Relaxed structures from a DFT study of BO adsorbed on Al/Co-terminated CoAl(110)

They can include metastable forms and reference structures, such as a clean host or a free molecule. Learned potentials proposed many of the starting structures, and made any amorphous part.

A slab (Al32BCo32O), relaxed in rev-vdW-DF2 with the first 32 atoms held:
66
Lattice="9.8332 0 0 -3.2777 9.2708 0 0 0 22.5" pbc="T T F"
Al 0 0 6
Co 2.458 0 6
Al 4.917 0 6
Co 7.375 0 6
Co -0.819 2.318 6
Al 1.639 2.318 6
Co 4.097 2.318 6
Al 6.555 2.318 6
Al -1.639 4.635 6
Co 0.819 4.635 6
Al 3.278 4.635 6
Co 5.736 4.635 6
Co -2.458 6.953 6
Al 0 6.953 6
Co 2.458 6.953 6
Al 4.917 6.953 6
Co 0.819 1.159 8.007
Al 3.278 1.159 8.007
Co 5.736 1.159 8.007
Al 8.194 1.159 8.007
Al 0 3.477 8.007
Co 2.458 3.477 8.007
Al 4.917 3.477 8.007
Co 7.375 3.477 8.007
Co -0.819 5.794 8.007
Al 1.639 5.794 8.007
Co 4.097 5.794 8.007
Al 6.555 5.794 8.007
Al -1.639 8.112 8.007
Co 0.819 8.112 8.007
Al 3.278 8.112 8.007
Co 5.736 8.112 8.007
Co 2.462 0.001 9.999
Co 7.365 0.001 9.998
Al 1.638 2.318 10.007
Co 4.101 2.309 9.998
Al 6.559 2.323 10.022
Co 9.003 2.324 10.011
Al -1.638 4.637 10.04
Co 0.814 4.64 9.994
Al 3.272 4.639 10.015
Co 5.746 4.627 10.011
Co -2.452 6.949 9.994
Al 0.002 6.957 10.015
Co 2.458 6.957 10
Al 4.917 6.952 10.007
Al -3.272 9.267 10.015
Al 1.636 9.267 10.025
Co 0.833 1.176 11.933
Co 2.433 3.468 11.928
Co -0.802 5.819 11.946
Co 4.108 5.813 11.934
Co 0.817 8.108 11.946
Co 5.736 8.085 11.928
Co 5.774 1.213 12.002
Co 7.367 3.467 12.032
Al 8.236 1.093 12.095
Al 0.004 3.483 12.129
Al 4.84 3.494 12.094
Al 1.658 5.793 12.139
Al 6.56 5.801 12.128
Al -1.646 8.13 12.139
Al 3.294 1.165 12.154
Al 3.278 8.13 12.155
B 6.447 2.168 13.484
O 7.041 3.015 14.217

A slab (Al32BCo32O), relaxed in rev-vdW-DF2 with the first 32 atoms held:
66
Lattice="9.8332 0 0 -3.2777 9.2708 0 0 0 22.5" pbc="T T F"
Al 0 0 6
Co 2.458 0 6
Al 4.917 0 6
Co 7.375 0 6
Co -0.819 2.318 6
Al 1.639 2.318 6
Co 4.097 2.318 6
Al 6.555 2.318 6
Al -1.639 4.635 6
Co 0.819 4.635 6
Al 3.278 4.635 6
Co 5.736 4.635 6
Co -2.458 6.953 6
Al 0 6.953 6
Co 2.458 6.953 6
Al 4.917 6.953 6
Co 0.819 1.159 8.007
Al 3.278 1.159 8.007
Co 5.736 1.159 8.007
Al 8.194 1.159 8.007
Al 0 3.477 8.007
Co 2.458 3.477 8.007
Al 4.917 3.477 8.007
Co 7.375 3.477 8.007
Co -0.819 5.794 8.007
Al 1.639 5.794 8.007
Co 4.097 5.794 8.007
Al 6.555 5.794 8.007
Al -1.639 8.112 8.007
Co 0.819 8.112 8.007
Al 3.278 8.112 8.007
Co 5.736 8.112 8.007
Al -0.001 0.003 10.012
Co 2.447 0.007 10.02
Co 7.389 -0.001 10.017
Al 1.637 2.319 10.028
Co 4.091 2.318 9.996
Al 6.548 2.318 10.016
Co 9.009 2.303 10.035
Al -1.633 4.638 9.998
Co 0.831 4.637 9.989
Al 3.281 4.633 10.013
Co 5.736 4.633 9.994
Al 4.908 6.938 9.998
Co -2.459 6.952 10
Al 0.007 6.955 10.018
Co 2.464 6.953 10.001
Al 1.641 9.27 10.007
Co 5.72 1.138 11.927
Co 2.476 3.488 11.943
Co 7.393 3.503 11.918
Co -0.805 5.778 11.927
Co 4.109 5.779 11.934
Co 0.854 8.12 11.94
Co 5.796 8.073 11.943
Co 0.849 1.101 11.983
Al 3.287 1.157 12.146
Al 0.017 3.495 12.093
Al 4.94 3.461 12.134
Al 1.651 5.807 12.138
Al 6.577 5.78 12.147
Al 8.106 1.233 12.25
Al -1.588 8.056 12.156
Al 3.329 8.122 12.154
B 6.269 9.152 13.365
O 9.353 1.064 13.881
